Crystal record: Mg2Au10AlGa (P-4m2)

Mg2Au10AlGa was built from CaAu5Ga (I-4m2; itself a constructed crystal) by replacing 50% of the Ga by Al in an ordered pattern, then replacing Ca by Mg.

Method
The geometry is from PBEsol (VASP, 500 eV cutoff) under symmetry constraints. Values from the machine-learned potential SevenNet-0 follow a separate relaxation.

Computing times, on virtual CPUs of a shared Intel Xeon server
Method | k-points | One run
PBEsol (VASP) | 6×4×4 | 46 s on 6 CPUs
r2SCAN (VASP) | 6×4×4 | 4 min on 2 CPUs
SevenNet-0 | n/a | under 1 s on 1 CPU
One run is the wall time to compute the 14-atom cell from scratch, at fixed geometry with those k-points, plus any analysis of its bands, orbitals and charges, which differs between methods.

A machine-learned potential finds that this structure, once disturbed, distorts and gains at least 14 meV per atom. Optical values are for the mean permittivity over polarisations, from direct transitions, broadened by 0.1 eV or more, and lack excitons, local fields and phonons. They have a k-mesh of their own (8×6×6), which can leave them a few per cent off. Free electrons have Gaussian fillings of 0.2 eV here, and an assumed damping of 0.1 eV. In tests on known metals, the reflectance of orange or red light was typically 5 points off, but up to 30 in coloured ones such as copper and gold. In tests on known crystals, the index and extinction at 193 nm were typically 0.1 off, and at times 0.6. The density of states is a broadened average over interpolated bands, and can be 20% or more from the value at the Fermi level itself.

Structure
The crystal is tetragonal (P-4m2). Its primitive cell in extended XYZ format, in Å:
14
Lattice="0 0 -5.3916 0 6.8068 0 6.8068 0 0" pbc="T T T"
Mg 0 0 -4.901
Mg 3.403 3.403 -3.187
Al 3.403 0 -4.044
Ga 0 3.403 -1.348
Au 0 3.403 -4.044
Au 3.403 0 -1.348
Au 1.975 1.961 -0.005
Au 5.364 5.379 -2.69
Au 5.364 1.428 -2.69
Au 1.975 4.846 -0.005
Au 1.443 1.428 -2.69
Au 4.831 4.846 -0.005
Au 1.443 5.379 -2.69
Au 4.831 1.961 -0.005

Properties
Property | PBEsol | SevenNet-0
Formation energy (eV/atom) | −0.264 | −0.290
Volume per atom (Å³) | 17.84 | 18.93
Reflectance at 589 nm (%) | 67.5 | n/a
Refractive index at 589 nm | 1.61 | n/a
Extinction coefficient at 193 nm | 1.52 | n/a
Density of states within 0.4 eV of E_F (states/eV per atom) | 0.31 | n/a

It has no band gap in PBEsol, and the states at the Fermi level are mainly Au d and Au p.

Stability
At 0 K, SevenNet-0 finds a vibration that is very soft or unstable.